Relaxed structures from a DFT study of Ru on Al's site in ScAl7N8 (Cm)

They can include metastable forms and reference structures, such as a clean host or a free molecule. Learned potentials proposed many of the starting structures, and made any amorphous part.

A periodic cell (Al55N64RuSc8, charge -3, atomic moments summing to 1.7 μB), relaxed in r2SCAN:
128
Lattice="-10.0372 -6.3218 -0.0035 10.0372 -6.3218 0.0035 0.0141 -6.3218 10.9645" pbc="T T T"
Al 0.019 -9.499 0.026
Ru -4.479 -6.321 0.036
N -2.413 -6.322 0.014
N 2.013 -6.322 0.001
Al 5.023 -6.322 0.03
N 6.992 -6.322 0.011
Al 0.018 -3.144 0.026
Al -2.484 -11.055 0.938
Al 2.49 -11.093 0.946
Al -7.546 -7.873 0.943
Al -2.431 -7.939 0.949
Al 2.542 -7.902 0.913
Al 7.553 -7.91 0.941
Al -2.431 -4.705 0.948
Al 2.541 -4.743 0.913
N -0.599 -10.988 1.001
N -0.526 -8.061 1.033
N 4.44 -7.849 0.952
N 4.44 -4.797 0.953
N -0.526 -4.583 1.032
N -0.599 -1.655 1.001
N -5.763 -7.885 1.107
N -5.764 -4.758 1.109
Al -4.993 -7.857 2.732
Al 5.03 -7.906 2.72
Al -4.992 -4.788 2.732
Al 5.03 -4.739 2.72
N -3.089 -11.074 2.753
Al 0.002 -11.05 2.759
N 1.885 -11.056 2.789
N -8.152 -7.91 2.785
N -3.068 -7.894 2.775
Al 0.064 -7.936 2.756
N 1.969 -7.926 2.764
N 6.948 -7.891 2.757
N -3.067 -4.749 2.774
Al 0.063 -4.708 2.756
N 1.968 -4.719 2.764
Al 0.003 -1.593 2.759
N 4.41 -6.322 3.533
Al 2.505 -12.644 3.64
Al -7.438 -9.464 3.647
Al -2.518 -9.481 3.643
N -0.636 -9.485 3.562
Al 2.6 -9.502 3.65
Al 7.519 -9.485 3.647
N -5.65 -6.322 3.595
Al -2.425 -6.322 3.645
Al 2.53 -6.323 3.633
N -0.635 -3.159 3.562
Al -2.468 -12.644 3.653
N -0.558 -12.644 3.669
N -5.528 -9.477 3.679
N 4.509 -9.49 3.682
N -0.498 -6.322 3.662
N -2.958 -12.643 5.476
Al 0.034 -12.644 5.501
N 1.983 -12.644 5.505
Sc 5.031 -12.644 5.5
N -7.957 -9.482 5.477
Al -4.98 -9.476 5.506
N -3.027 -9.476 5.494
Sc 0.014 -9.476 5.476
N 2.081 -9.483 5.48
Al 5.058 -9.489 5.509
N 7.01 -9.489 5.498
N -2.936 -6.322 5.476
Al 0.048 -6.322 5.508
N 2.005 -6.322 5.498
Sc 5.001 -6.322 5.495
Sc 0.014 -3.168 5.476
Al -2.462 -14.214 6.413
Al 2.564 -14.239 6.429
N -0.576 -14.14 6.441
Al -2.461 -11.072 6.413
N -0.575 -11.147 6.44
Al 7.571 -11.077 6.428
Al -7.459 -11.044 6.438
Al 2.564 -11.048 6.428
Al -2.466 -7.888 6.424
Al 2.578 -7.921 6.441
N 4.443 -10.973 6.478
N -5.585 -10.945 6.451
N -5.595 -7.992 6.475
N 4.452 -8.02 6.454
N -0.586 -7.805 6.46
N -0.586 -4.839 6.46
N -3.055 -14.254 8.2
Al 0.047 -14.21 8.208
N 1.951 -14.22 8.228
N -8.133 -11.065 8.219
Al 0.047 -11.078 8.207
N 1.951 -11.069 8.228
N -3.054 -11.032 8.2
N 6.95 -11.049 8.234
Al -5.003 -7.934 8.249
N -3.088 -7.916 8.23
Al 0.021 -7.887 8.222
N 1.904 -7.901 8.222
Al 0.021 -4.757 8.222
Al -4.982 -14.211 8.251
Al -4.982 -11.077 8.252
Al 5.034 -11.032 8.252
N -5.663 -12.644 8.906
N -0.576 -12.644 8.933
N -5.655 -9.493 9.017
N 4.382 -9.473 9.021
N -0.652 -6.322 8.999
Al -2.434 -15.796 9.136
N -0.523 -15.804 9.127
Al 2.51 -15.819 9.126
Al -7.467 -12.644 9.129
Al -2.505 -12.643 9.109
N 4.484 -12.644 9.141
Al 7.507 -12.644 9.118
Al -2.434 -9.49 9.135
N -0.522 -9.483 9.127
Al 2.51 -9.47 9.127
Al 2.551 -12.644 9.157
N -8.047 -12.644 10.94
Sc 9.993 -12.644 10.949
N -2.883 -15.831 10.959
N 1.954 -15.816 10.959
Sc -4.982 -15.637 10.958
Sc -0.176 -12.644 10.958
Sc -4.98 -9.654 10.957
N -2.882 -9.456 10.959
N 1.954 -9.473 10.959

A periodic cell (Al55N64RuSc8, charge -2, atomic moments summing to 2.5 μB), relaxed in r2SCAN:
128
Lattice="-10.0372 -6.3218 -0.0035 10.0372 -6.3218 0.0035 0.0141 -6.3218 10.9645" pbc="T T T"
N -2.934 -9.488 0.001
Al 0.022 -9.498 0.028
N 1.949 -9.494 0.002
Sc -5.031 -9.373 0
N -2.533 -6.322 0.004
N 1.996 -6.322 0.002
Al 5.019 -6.322 0.032
N 6.983 -6.322 0.015
Sc -5.03 -3.271 0
N -2.934 -3.155 0.001
N 1.949 -3.151 0.002
Al 0.023 -3.146 0.028
Al -2.491 -11.049 0.94
Al -2.434 -7.93 0.947
Al 2.526 -7.893 0.925
Al 7.547 -7.916 0.944
Al 2.526 -4.751 0.925
Al -2.434 -4.714 0.947
Al 2.507 -11.087 0.958
N -0.605 -10.984 0.996
N -0.539 -8.05 1.027
Al -7.531 -7.879 0.955
N 4.42 -7.832 0.966
N 4.421 -4.812 0.966
N -0.538 -4.593 1.027
N -0.605 -1.659 0.996
N -5.728 -7.9 1.122
N -5.728 -4.742 1.124
Al 5.023 -7.899 2.73
Al 5.023 -4.745 2.731
N -3.098 -11.073 2.755
N 1.888 -11.055 2.785
Al -0.002 -11.049 2.758
N -8.149 -7.91 2.782
Al -4.999 -7.873 2.767
N -3.079 -7.885 2.761
Al 0.049 -7.933 2.759
N 1.952 -7.924 2.767
N 6.939 -7.893 2.758
Al -4.998 -4.77 2.768
N -3.079 -4.759 2.761
Al 0.049 -4.711 2.759
N 1.952 -4.72 2.768
Al -0.002 -1.594 2.758
N 4.395 -6.322 3.539
Al 2.497 -12.644 3.648
Al -2.526 -9.479 3.64
N -0.645 -9.484 3.558
Al 7.511 -9.487 3.643
N -5.655 -6.322 3.598
Al 2.515 -6.322 3.638
N -0.645 -3.16 3.558
Al -2.472 -12.644 3.655
N -0.56 -12.643 3.669
Al -7.453 -9.469 3.654
N -5.541 -9.483 3.686
Al 2.584 -9.497 3.657
N 4.496 -9.482 3.689
Al -2.433 -6.322 3.65
N -0.511 -6.322 3.665
N -2.968 -12.644 5.48
Al 0.022 -12.644 5.505
N 1.972 -12.643 5.507
Sc 5.025 -12.643 5.507
N -7.974 -9.479 5.479
Al -4.988 -9.473 5.507
N -3.035 -9.476 5.497
Sc -0.003 -9.478 5.478
N 2.064 -9.486 5.483
Al 5.049 -9.492 5.51
N 7.002 -9.49 5.5
N -2.942 -6.322 5.48
Al 0.036 -6.322 5.513
N 1.992 -6.322 5.5
Sc 4.992 -6.322 5.492
Sc -0.003 -3.165 5.478
Al -2.472 -14.213 6.419
Al 2.553 -14.237 6.429
Al -2.472 -11.074 6.419
Al 7.567 -11.077 6.433
Al -7.478 -11.042 6.431
Al 2.553 -11.049 6.429
N -5.602 -10.944 6.441
N 4.435 -8.021 6.444
Al -2.471 -7.888 6.429
Al 2.559 -7.923 6.434
N -0.588 -14.138 6.452
N -0.588 -11.149 6.451
N 4.434 -10.973 6.48
N -5.604 -7.992 6.476
N -0.591 -7.806 6.467
N -0.591 -4.837 6.467
N -3.07 -14.242 8.221
Al 0.045 -14.214 8.211
N 1.944 -14.22 8.231
N -8.131 -11.069 8.223
Al -4.995 -11.051 8.217
Al 0.045 -11.073 8.211
N 1.944 -11.068 8.231
N -3.07 -11.045 8.221
Al 5.029 -11.038 8.25
N 6.945 -11.047 8.24
Al -5.008 -7.927 8.247
N -3.092 -7.918 8.237
Al 0.017 -7.886 8.228
N 1.907 -7.898 8.226
Al 5.042 -7.915 8.22
Al 0.018 -4.758 8.228
N -5.634 -12.644 8.886
N -0.571 -12.644 8.949
N -5.661 -9.49 9.014
N 4.376 -9.476 9.017
N -0.65 -6.322 9.014
Al -2.443 -15.797 9.143
N -0.529 -15.803 9.136
Al 2.503 -15.816 9.124
Al -7.465 -12.644 9.119
Al -2.462 -12.644 9.095
N 4.475 -12.643 9.146
Al 7.507 -12.644 9.124
Al -2.443 -9.49 9.143
N -0.529 -9.484 9.136
Al 2.503 -9.472 9.125
Al 2.544 -12.644 9.157
N -8.009 -12.644 10.945
Ru -4.703 -12.643 10.912
Sc -0.158 -12.644 10.962
Sc 10.013 -12.644 10.956

A periodic cell (Al55N64RuSc8, atomic moments summing to 0.9 μB), relaxed in r2SCAN:
128
Lattice="-10.0372 -6.3218 -0.0035 10.0372 -6.3218 0.0035 0.0141 -6.3218 10.9645" pbc="T T T"
Sc -5.011 -9.451 0.007
N -2.942 -9.488 0.005
Al 0.015 -9.482 0.029
N 1.97 -9.483 0.021
N -3.049 -6.322 0.004
N 2.062 -6.322 0.007
Al 5.048 -6.322 0.035
N 6.994 -6.322 0.021
Sc -5.011 -3.192 0.007
N -2.942 -3.155 0.005
Al 0.015 -3.16 0.028
N 1.97 -3.161 0.021
Al -2.455 -11.061 0.94
Al -2.494 -7.898 0.943
Al 2.554 -7.888 0.945
Al 7.583 -7.904 0.943
Al 2.554 -4.755 0.945
Al -2.494 -4.745 0.942
N -0.558 -11.002 0.977
Al 2.542 -11.034 0.994
N -0.597 -7.995 0.99
Al -7.496 -7.931 0.99
N 4.439 -7.822 0.984
N 4.44 -4.821 0.983
N -0.597 -4.647 0.99
N -0.557 -1.64 0.976
N -5.644 -7.877 1.134
N -5.644 -4.766 1.134
Al -4.984 -11.078 2.745
Al 0.033 -7.922 2.744
Al 5.054 -7.888 2.748
Al 0.033 -4.721 2.744
N -3.073 -11.077 2.752
Al 0.018 -11.054 2.759
N 1.918 -11.056 2.782
Al -10.019 -7.911 2.755
N -8.119 -7.91 2.779
Al -4.953 -7.878 2.824
N -3.06 -7.88 2.775
N 1.944 -7.921 2.757
N 6.965 -7.888 2.755
Al -4.952 -4.766 2.824
N -3.06 -4.763 2.775
N 1.944 -4.723 2.757
N -0.623 -9.484 3.541
N 4.398 -6.322 3.543
N -0.622 -3.159 3.541
Al -2.501 -9.484 3.637
Al 7.537 -9.481 3.64
N -5.64 -6.322 3.6
Al 2.513 -6.322 3.638
Al -2.444 -12.644 3.661
N -0.53 -12.643 3.676
Al 2.512 -12.644 3.664
Al -7.455 -9.48 3.664
N -5.535 -9.487 3.676
Al 2.583 -9.485 3.667
N 4.503 -9.479 3.679
Al -2.421 -6.322 3.678
N -0.507 -6.322 3.664
N -2.954 -12.644 5.483
Al 0.041 -12.644 5.518
N 1.99 -12.644 5.515
Sc 5.025 -12.644 5.526
N -7.976 -9.473 5.48
Al -4.968 -9.467 5.504
N -3.015 -9.478 5.494
Sc -0.008 -9.482 5.481
N 2.061 -9.493 5.482
Al 5.069 -9.499 5.506
N 7.022 -9.487 5.497
Sc 10.03 -9.483 5.484
N -2.943 -6.322 5.497
Al 0.046 -6.322 5.511
N 2.001 -6.322 5.499
Sc 5.007 -6.322 5.49
Al -2.454 -14.21 6.422
Al 2.556 -14.238 6.44
Al -2.454 -11.077 6.422
Al 7.581 -11.076 6.438
Al -7.48 -11.036 6.414
Al 2.555 -11.049 6.44
N -5.602 -10.939 6.429
N 4.436 -8.027 6.432
Al -2.456 -7.889 6.435
Al 2.558 -7.93 6.417
N -0.573 -14.131 6.474
N -0.573 -11.156 6.474
N 4.441 -10.967 6.489
N -5.596 -7.998 6.486
N -0.577 -7.805 6.473
N -0.576 -4.839 6.473
N -3.062 -14.249 8.226
Al 0.032 -14.203 8.238
N 1.943 -14.21 8.249
Al -10.008 -11.075 8.225
N -8.108 -11.062 8.223
Al 0.033 -11.084 8.238
N 1.943 -11.078 8.249
N 6.969 -11.055 8.25
Al -4.956 -11.006 8.165
N -3.061 -11.039 8.227
Al 5.057 -11.046 8.249
Al 5.081 -7.96 8.168
Al -4.98 -7.92 8.245
N -3.068 -7.911 8.247
Al 0.029 -7.891 8.229
N 1.929 -7.904 8.226
N -5.568 -12.645 8.847
Al -7.442 -12.645 9.033
N -0.634 -12.644 9.028
N -5.639 -9.491 9.03
N 4.398 -9.475 9.033
Al -2.429 -15.805 9.142
N -0.516 -15.805 9.146
Al 2.513 -15.806 9.129
Al -2.532 -12.644 9.133
Al 2.585 -12.644 9.147
Al 7.545 -12.644 9.144
Al -2.429 -9.483 9.142
N -0.516 -9.482 9.146
Al 2.513 -9.482 9.129
N -0.599 -6.322 9.056
N 4.502 -12.644 9.154
Sc -9.911 -12.643 10.95
N -7.756 -12.644 10.935
Ru -5.299 -12.644 10.866
Sc -0.001 -12.643 10.96

A periodic cell (Al55N64RuSc8, charge +2, atomic moments summing to 0.9 μB), relaxed in r2SCAN:
128
Lattice="-10.0372 -6.3218 -0.0035 10.0372 -6.3218 0.0035 0.0141 -6.3218 10.9645" pbc="T T T"
N -2.943 -9.491 0.002
Al 0.027 -9.469 0.023
N 1.992 -9.473 0.018
Sc 5.04 -9.465 0.006
N -3.142 -6.322 0.015
N 2.101 -6.322 0.001
Al 5.076 -6.322 0.026
N 7.025 -6.322 0.019
N -2.943 -3.153 0.002
Al 0.027 -3.174 0.022
N 1.992 -3.172 0.018
Sc 5.04 -3.18 0.006
Al -2.438 -11.061 0.946
Al 7.599 -7.905 0.949
N -0.542 -10.981 0.978
Al 2.483 -11.031 0.974
N -0.594 -7.978 0.98
Al -7.555 -7.935 0.971
Al -2.47 -7.93 0.952
Al 2.573 -7.879 0.952
N 4.46 -7.814 0.987
Al 2.573 -4.765 0.952
N 4.46 -4.83 0.986
Al -2.471 -4.714 0.952
N -0.595 -4.665 0.979
N -0.542 -1.662 0.977
N -5.637 -7.81 1.058
N -5.636 -4.834 1.058
Al -4.96 -11.088 2.747
Al 0.041 -7.916 2.746
Al 0.041 -4.727 2.745
N -3.055 -11.078 2.752
N 1.942 -11.051 2.769
Al 0.03 -11.047 2.76
Al -10.007 -7.918 2.757
N -8.095 -7.915 2.766
Al -4.934 -7.888 2.83
N -3.059 -7.887 2.761
N 1.952 -7.917 2.751
Al 5.077 -7.879 2.75
N 6.983 -7.888 2.756
Al -4.933 -4.755 2.83
N -3.058 -4.757 2.761
N 1.952 -4.727 2.751
N -0.61 -9.48 3.54
N -5.632 -6.322 3.548
N 4.407 -6.322 3.538
N -0.61 -3.164 3.539
Al -2.486 -9.49 3.644
Al 7.552 -9.476 3.648
Al 2.52 -6.322 3.638
Al -2.423 -12.644 3.662
N -0.507 -12.644 3.668
Al 2.513 -12.644 3.656
Al -7.452 -9.49 3.661
N -5.528 -9.487 3.656
Al 2.586 -9.476 3.664
N 4.509 -9.48 3.66
Al -2.408 -6.322 3.67
N -0.501 -6.322 3.663
N -2.942 -12.643 5.481
Al 0.056 -12.644 5.516
N 2.012 -12.643 5.504
Sc 5.022 -12.644 5.507
N -7.957 -9.479 5.477
Al -4.962 -9.478 5.508
N -3.014 -9.483 5.496
Sc 0.008 -9.484 5.48
N 2.081 -9.487 5.481
Al 5.075 -9.487 5.511
N 7.024 -9.482 5.499
N -2.945 -6.322 5.481
Al 0.055 -6.322 5.511
N 2.009 -6.322 5.497
Sc 5.025 -6.322 5.474
Sc 0.008 -3.16 5.48
Al -2.441 -14.208 6.417
Al 2.567 -14.24 6.434
Al -2.441 -11.079 6.417
Al 7.59 -11.079 6.429
Al -7.476 -11.043 6.41
Al 2.567 -11.047 6.434
Al -2.447 -7.886 6.426
Al 2.561 -7.923 6.413
N -0.562 -14.128 6.476
N -0.562 -11.158 6.475
N -5.591 -10.965 6.459
N 4.455 -10.962 6.484
N -5.582 -8.002 6.481
N 4.446 -8 6.462
N -0.564 -7.807 6.47
N -0.564 -4.836 6.47
N -3.062 -14.245 8.235
Al 0.045 -14.201 8.234
N 1.955 -14.205 8.246
Al -9.999 -11.072 8.221
N -8.082 -11.065 8.229
Al 0.045 -11.087 8.234
N 1.955 -11.083 8.246
Al 5.08 -11.057 8.237
N 6.987 -11.051 8.245
Al -4.94 -10.967 8.178
N -3.062 -11.043 8.235
Al 5.097 -7.998 8.181
Al -4.957 -7.908 8.233
N -3.05 -7.915 8.242
Al 0.038 -7.894 8.224
N 1.955 -7.902 8.232
N -5.538 -12.644 9.04
N -0.634 -12.644 9.049
N -5.623 -9.476 9.047
N -0.583 -6.322 9.042
Al -2.41 -15.811 9.138
N -0.501 -15.801 9.146
Al 2.521 -15.792 9.123
Al -7.503 -12.644 9.063
Al -2.509 -12.644 9.1
Al 2.611 -12.644 9.139
Al 7.56 -12.644 9.131
Al -2.41 -9.477 9.138
N -0.501 -9.486 9.146
Al 2.521 -9.496 9.123
N 4.414 -9.49 9.05
N 4.526 -12.644 9.15
N -7.799 -12.644 10.944
Ru -5.216 -12.644 10.929
Sc -9.966 -12.643 10.95
Sc 0.057 -12.644 10.961

A periodic cell (Al55N64RuSc8, charge -3, atomic moments summing to 1.8 μB), relaxed in r2SCAN:
128
Lattice="-10.0372 -6.3218 -0.0035 10.0372 -6.3218 0.0035 0.0141 -6.3218 10.9645" pbc="T T T"
N -2.94 -9.485 0.011
Al 0.027 -9.504 0.032
N 1.944 -9.506 0.002
Sc -5.038 -9.379 0.004
Sc -0.212 -6.325 0.005
N 1.993 -6.333 0.008
Al 5.019 -6.346 0.039
N 6.988 -6.318 0.017
N 1.952 -3.154 0.005
Al 0.023 -3.141 0.033
N -2.513 -6.338 0.08
Al -2.494 -11.048 0.942
Al 2.548 -7.91 0.918
Al 7.553 -7.911 0.946
Al 2.528 -4.761 0.926
Al -2.44 -4.71 0.944
Al 2.518 -11.095 0.958
N -0.609 -10.988 1.001
N -0.528 -8.069 1.038
Al -7.503 -7.883 0.958
Al -2.422 -7.942 0.973
N 4.438 -7.865 0.958
N 4.425 -4.831 0.971
N -0.531 -4.583 1.035
N -0.596 -1.651 1.006
N -5.709 -7.929 1.133
N -5.733 -4.759 1.152
Al 5.028 -7.912 2.722
Al 5.027 -4.752 2.737
N -3.091 -11.074 2.759
Al 0.001 -11.053 2.76
N 1.887 -11.061 2.79
N -8.141 -7.913 2.788
Al -4.995 -7.885 2.77
N -3.075 -7.889 2.775
Al 0.066 -7.936 2.762
N 1.968 -7.929 2.77
N 6.949 -7.894 2.762
Al -4.991 -4.777 2.773
N -3.073 -4.753 2.769
Al 0.059 -4.711 2.761
N 1.963 -4.723 2.775
Al 0.009 -1.595 2.762
Al 2.507 -12.647 3.65
Al -2.52 -9.478 3.644
N -0.638 -9.486 3.56
Al 7.52 -9.486 3.648
N -5.647 -6.332 3.605
Al -2.428 -6.32 3.649
Al 2.532 -6.327 3.643
N 4.411 -6.332 3.552
N -0.634 -3.16 3.567
Al -2.468 -12.647 3.657
N -0.555 -12.647 3.671
Al -7.44 -9.471 3.661
N -5.53 -9.493 3.703
Al 2.595 -9.505 3.657
N 4.504 -9.491 3.695
N -0.503 -6.324 3.668
Sc -5.039 -12.636 5.516
N -2.959 -12.64 5.479
Al 0.032 -12.646 5.504
N 1.978 -12.648 5.508
Sc 5.03 -12.644 5.509
Sc -10.029 -9.485 5.484
N -7.963 -9.483 5.489
Al -4.977 -9.479 5.526
N -3.023 -9.465 5.49
Sc 0.008 -9.471 5.479
N 2.071 -9.489 5.483
Al 5.055 -9.498 5.509
N 7.008 -9.486 5.504
N -2.937 -6.315 5.479
Al 0.046 -6.316 5.517
N 2.004 -6.318 5.508
Al -2.469 -14.204 6.43
Al 2.556 -14.238 6.438
Al -2.451 -11.064 6.403
N -0.566 -11.147 6.438
Al 2.551 -11.053 6.434
Al 7.566 -11.072 6.436
N 4.439 -8.035 6.434
Al -2.468 -7.882 6.428
Al 2.568 -7.925 6.438
N -0.585 -14.135 6.454
Al -7.449 -11.04 6.454
N 4.433 -10.977 6.482
N -5.577 -10.937 6.475
N -5.601 -7.986 6.476
N -0.59 -7.799 6.465
N -0.593 -4.834 6.469
N -3.075 -14.242 8.22
Al 0.022 -14.196 8.225
N 1.927 -14.213 8.235
N -8.145 -11.062 8.229
Al 0.025 -11.08 8.216
N 1.933 -11.076 8.234
N -3.02 -10.996 8.173
N 6.944 -11.042 8.245
Al -5.007 -7.923 8.249
N -3.089 -7.902 8.234
Al 0.014 -7.884 8.225
N 1.894 -7.907 8.22
Al 5.04 -7.932 8.215
Al 0.011 -4.749 8.231
Al -4.948 -11.066 8.305
Al 5.026 -11.041 8.254
N -5.696 -12.673 8.802
N -0.619 -12.634 8.962
N -5.677 -9.465 8.998
N 4.365 -9.486 9.015
N -0.649 -6.318 9.015
N -0.539 -15.799 9.142
Al 2.504 -15.811 9.127
Al -7.49 -12.649 9.112
N 4.474 -12.641 9.15
Al 7.508 -12.637 9.128
Al -2.428 -9.478 9.135
N -0.517 -9.475 9.136
Al 2.494 -9.477 9.125
Al -2.451 -15.783 9.15
Al -2.569 -12.597 9.157
Al 2.538 -12.646 9.165
Ru -4.718 -12.529 10.732
N -8.011 -12.654 10.947
Sc -4.963 -9.695 10.919
Sc 10.017 -12.644 10.959
N -2.873 -9.456 10.961

A periodic cell (Al27N32RuSc4, charge +4, net moment 1 μB), relaxed in HSE06:
64
Lattice="-5.0116 6.3218 5.4805 5.0116 6.3218 -5.4805 -5.0257 6.3218 -5.484" pbc="T T T"
Al 0.014 11.067 -8.208
N -0.626 9.5 -7.396
Al -2.513 9.466 -7.318
Al -2.425 12.642 -7.297
N -0.523 12.642 -7.3
Ru -0.023 6.32 -5.477
N 1.804 6.32 -5.453
Al -4.995 9.479 -5.468
N -3.022 9.474 -5.466
Sc -0.02 9.522 -5.485
N 2.033 9.487 -5.487
N -2.986 12.642 -5.495
Al -4.995 15.805 -5.467
N -3.022 15.81 -5.466
Al -2.472 11.088 -4.563
Al -2.472 14.196 -4.563
N -0.576 7.706 -4.477
Al -2.591 7.906 -4.528
N -5.6 7.967 -4.514
Al 2.585 8.025 -4.484
N -5.61 10.966 -4.502
N -0.584 11.152 -4.495
N -5.61 14.318 -4.502
N -5.6 17.317 -4.514
Al -4.952 10.93 -2.792
Al -4.952 14.355 -2.792
N -3.08 4.724 -2.734
N 1.951 4.748 -2.724
Al -4.998 7.895 -2.727
N -3.08 7.917 -2.734
N 1.951 7.893 -2.724
N -3.079 11.042 -2.735
Al 0.024 11.08 -2.737
N -3.079 14.242 -2.735
Al 0.085 4.748 -2.624
Al 0.085 7.892 -2.624
N -0.633 6.32 -1.975
Al -2.487 12.642 -1.975
N -5.637 9.462 -1.916
Al -7.549 12.642 -1.859
N -0.639 12.642 -1.909
Al -2.44 3.167 -1.827
N -0.522 3.161 -1.834
Al -2.533 6.32 -1.848
Al -7.524 9.497 -1.837
Al -2.439 9.473 -1.827
N -0.522 9.479 -1.834
N -5.512 12.642 -1.778
Al -4.973 6.32 0.023
N -3.019 6.32 0.005
Sc -0.025 6.32 0
Sc -5.032 9.44 -0.004
N -2.979 9.475 -0.006
Sc -9.983 12.642 -0.017
N -7.89 12.642 -0.006
Al -2.473 4.741 0.937
Al -2.473 7.899 0.937
N -5.596 7.81 0.985
Al -2.426 10.937 0.996
Al -7.602 11.056 0.952
N -5.588 11.256 1.003
Al -4.987 7.883 2.744
N -3.066 4.758 2.758
N -3.066 7.882 2.758

A periodic cell (Al27N32RuSc4, charge +3, net moment 2 μB), relaxed in HSE06:
64
Lattice="-5.0116 6.3218 5.4805 5.0116 6.3218 -5.4805 -5.0257 6.3218 -5.484" pbc="T T T"
Al 0.01 11.066 -8.218
N -0.629 9.498 -7.407
Al -2.517 9.472 -7.323
Al -2.431 12.642 -7.295
N -0.524 12.642 -7.299
Ru -0.117 6.32 -5.473
N 1.806 6.32 -5.466
Al -5.005 9.475 -5.463
N -3.033 9.477 -5.466
Sc 0.002 9.537 -5.497
N 2.05 9.482 -5.486
N -2.981 12.642 -5.489
Al -5.005 15.81 -5.463
N -3.033 15.807 -5.466
Al -2.472 11.088 -4.553
Al -2.472 14.196 -4.553
N -0.572 7.781 -4.482
Al -2.551 7.922 -4.52
N -5.608 7.951 -4.522
Al 2.557 7.966 -4.511
N -5.61 10.963 -4.498
N -0.587 11.154 -4.492
N -5.61 14.321 -4.498
N -5.608 17.333 -4.522
Al -4.951 10.953 -2.782
Al -4.951 14.332 -2.782
N -3.081 4.726 -2.731
N 1.951 4.752 -2.724
Al -5.002 7.896 -2.737
N -3.081 7.914 -2.731
N 1.951 7.889 -2.724
N -3.075 11.042 -2.732
Al 0.016 11.083 -2.732
N -3.075 14.242 -2.732
Al 0.078 4.757 -2.637
Al 0.077 7.884 -2.637
N -0.624 6.32 -1.945
N -5.64 9.465 -1.927
Al -7.515 12.642 -1.877
Al -2.517 12.642 -1.905
N -0.644 12.642 -1.892
Al -2.437 3.163 -1.828
N -0.522 3.162 -1.832
Al -2.519 6.32 -1.838
Al -7.528 9.49 -1.842
Al -2.436 9.477 -1.828
N -0.522 9.478 -1.832
N -5.534 12.642 -1.837
Al -4.976 6.32 0.027
N -3.024 6.32 0.013
Sc -0.019 6.32 0.01
Sc -5.01 9.426 -0.017
N -2.962 9.481 -0.005
Sc -9.942 12.642 -0.019
N -7.826 12.642 -0.005
Al -2.47 4.733 0.942
Al -2.47 7.908 0.942
N -5.598 7.808 0.988
Al -7.563 11.04 0.96
Al -2.455 10.996 0.97
N -5.584 11.181 0.999
Al -4.995 7.879 2.749
N -3.077 4.756 2.759
N -3.077 7.884 2.758

A periodic cell (Al27N32RuSc4, charge +2, net moment 1 μB), relaxed in HSE06:
64
Lattice="-5.0116 6.3218 5.4805 5.0116 6.3218 -5.4805 -5.0257 6.3218 -5.484" pbc="T T T"
Al -0.003 11.064 -8.222
N -0.632 9.491 -7.408
Al -2.521 9.479 -7.328
Al -2.439 12.644 -7.301
N -0.532 12.644 -7.3
N 1.83 6.322 -5.47
Al -5.013 9.471 -5.469
N -3.048 9.483 -5.472
Sc 0.004 9.515 -5.49
N 2.052 9.481 -5.487
N -2.981 12.644 -5.49
Al -5.013 15.817 -5.468
N -3.048 15.805 -5.472
Al -2.475 11.089 -4.553
Al -2.475 14.199 -4.553
N -0.606 7.811 -4.453
N -5.611 7.945 -4.529
Al -2.524 7.938 -4.515
Al 2.531 7.916 -4.546
N -5.613 10.961 -4.507
N -0.588 11.153 -4.5
N -5.613 14.326 -4.507
N -5.611 17.343 -4.529
Al -4.954 10.966 -2.786
Al -4.954 14.322 -2.786
N -3.099 4.729 -2.73
Al 0.077 4.76 -2.667
N 1.956 4.754 -2.727
Al -5.015 7.902 -2.742
N -3.099 7.915 -2.729
Al 0.077 7.884 -2.667
N 1.956 7.89 -2.727
N -3.072 11.045 -2.735
Al 0.007 11.084 -2.735
N -3.072 14.243 -2.735
N -0.624 6.322 -1.942
N -5.643 9.474 -1.927
Al -7.501 12.644 -1.905
N -5.539 12.644 -1.907
Al -2.533 12.644 -1.854
N -0.64 12.644 -1.89
Al -2.443 3.166 -1.829
N -0.528 3.165 -1.835
Al -2.521 6.322 -1.845
Al -7.532 9.487 -1.847
Al -2.442 9.478 -1.83
N -0.528 9.479 -1.835
Al -4.979 6.322 0.023
N -3.026 6.322 0.011
Sc -0.02 6.322 0.003
Sc -5.007 9.451 -0.009
N -2.959 9.485 -0.007
Sc -9.916 12.644 -0.02
N -7.776 12.644 -0.021
Ru -5.242 12.644 -0.037
Al -2.472 4.726 0.935
Al -2.472 7.918 0.935
Al -2.481 11.05 0.934
N -5.6 7.813 0.981
Al -7.536 11.028 0.966
N -5.618 11.155 1.028
N -3.086 4.754 2.75
Al -5.004 7.882 2.746
N -3.086 7.89 2.75
